Relaxed point defects in Fe5Al (C2/m)

Each is one defect in a periodic cell, named by the atoms that it adds and removes. Nearby atoms may have rearranged, and its site needn't be the most stable one. Unless it was free, the lattice is the bulk crystal's, which may come from another functional.

One interstitial S atom (Al12Fe60S, net moment 151.8 μB), relaxed in r2SCAN with the lattice free:
73
Lattice="-7.0607 0 -5.5841 1.8719 -8.8884 -5.5733 0 -17.7769 0" pbc="T T T"
Fe -5.135 -26.588 -11.098
Fe -5.135 -11.917 -11.098
Fe -4.222 -25.194 -9.306
Fe -4.207 -22.271 -9.341
Fe -4.212 -19.252 -9.346
Fe -4.207 -16.234 -9.341
Fe -4.222 -13.311 -9.306
Fe -4.219 -10.364 -9.253
Al -6.012 -20.839 -8.477
Al -6.012 -17.666 -8.477
Al -1.683 -25.174 -8.359
Al -6.108 -14.806 -8.364
Al -1.683 -13.331 -8.359
Al -6.108 -5.922 -8.364
Al -1.706 -22.274 -8.343
Al -1.671 -19.252 -8.33
Al -1.706 -16.231 -8.343
Al -6.073 -11.943 -8.239
Al -6.073 -8.785 -8.239
Fe -3.548 -20.74 -7.431
Fe -3.548 -17.764 -7.431
Fe -3.557 -14.796 -7.411
Fe -3.526 -11.843 -7.358
Fe -3.526 -8.885 -7.358
Fe -3.557 -5.932 -7.411
Fe -0.796 -23.715 -6.471
Fe -0.798 -20.772 -6.486
Fe -5.285 -19.252 -6.536
Fe -0.798 -17.733 -6.486
Fe -5.259 -16.294 -6.485
Fe -0.796 -14.79 -6.471
Fe -5.259 -4.434 -6.485
Fe -5.246 -13.381 -6.432
Fe -0.86 -11.933 -6.421
Fe -5.254 -10.364 -6.428
Fe -0.86 -8.795 -6.421
Fe -5.246 -7.347 -6.432
S 0.535 -10.364 -6.051
Fe -2.595 -19.252 -5.653
Fe -2.605 -22.242 -5.628
Fe -2.605 -16.263 -5.628
Fe -7.059 -14.848 -5.583
Fe -2.609 -13.364 -5.565
Fe -7.042 -11.892 -5.574
Fe -7.042 -8.836 -5.574
Fe -2.609 -7.364 -5.565
Fe -7.059 -5.88 -5.583
Fe -2.593 -10.364 -5.51
Fe 0.081 -22.289 -4.713
Fe 0.111 -19.252 -4.725
Fe -4.359 -17.798 -4.686
Fe 0.081 -16.216 -4.713
Fe -4.385 -14.839 -4.689
Fe -4.375 -11.856 -4.652
Fe -4.375 -8.872 -4.652
Fe -4.385 -5.889 -4.689
Fe -4.359 -2.93 -4.686
Fe 0.069 -13.316 -4.64
Fe 0.069 -7.412 -4.64
Fe -0.084 -10.364 -4.111
Fe -1.698 -20.819 -3.874
Fe -1.698 -17.686 -3.874
Fe -1.657 -14.817 -3.739
Fe -1.739 -11.94 -3.681
Fe -1.739 -8.788 -3.681
Fe -1.657 -5.911 -3.739
Al -3.505 -1.476 -2.771
Fe -0.708 -19.252 -2.409
Fe -0.942 -16.299 -1.851
Fe -0.942 -4.429 -1.851
Fe -0.955 -13.383 -1.812
Fe -0.913 -10.364 -1.781
Fe -0.955 -7.345 -1.812
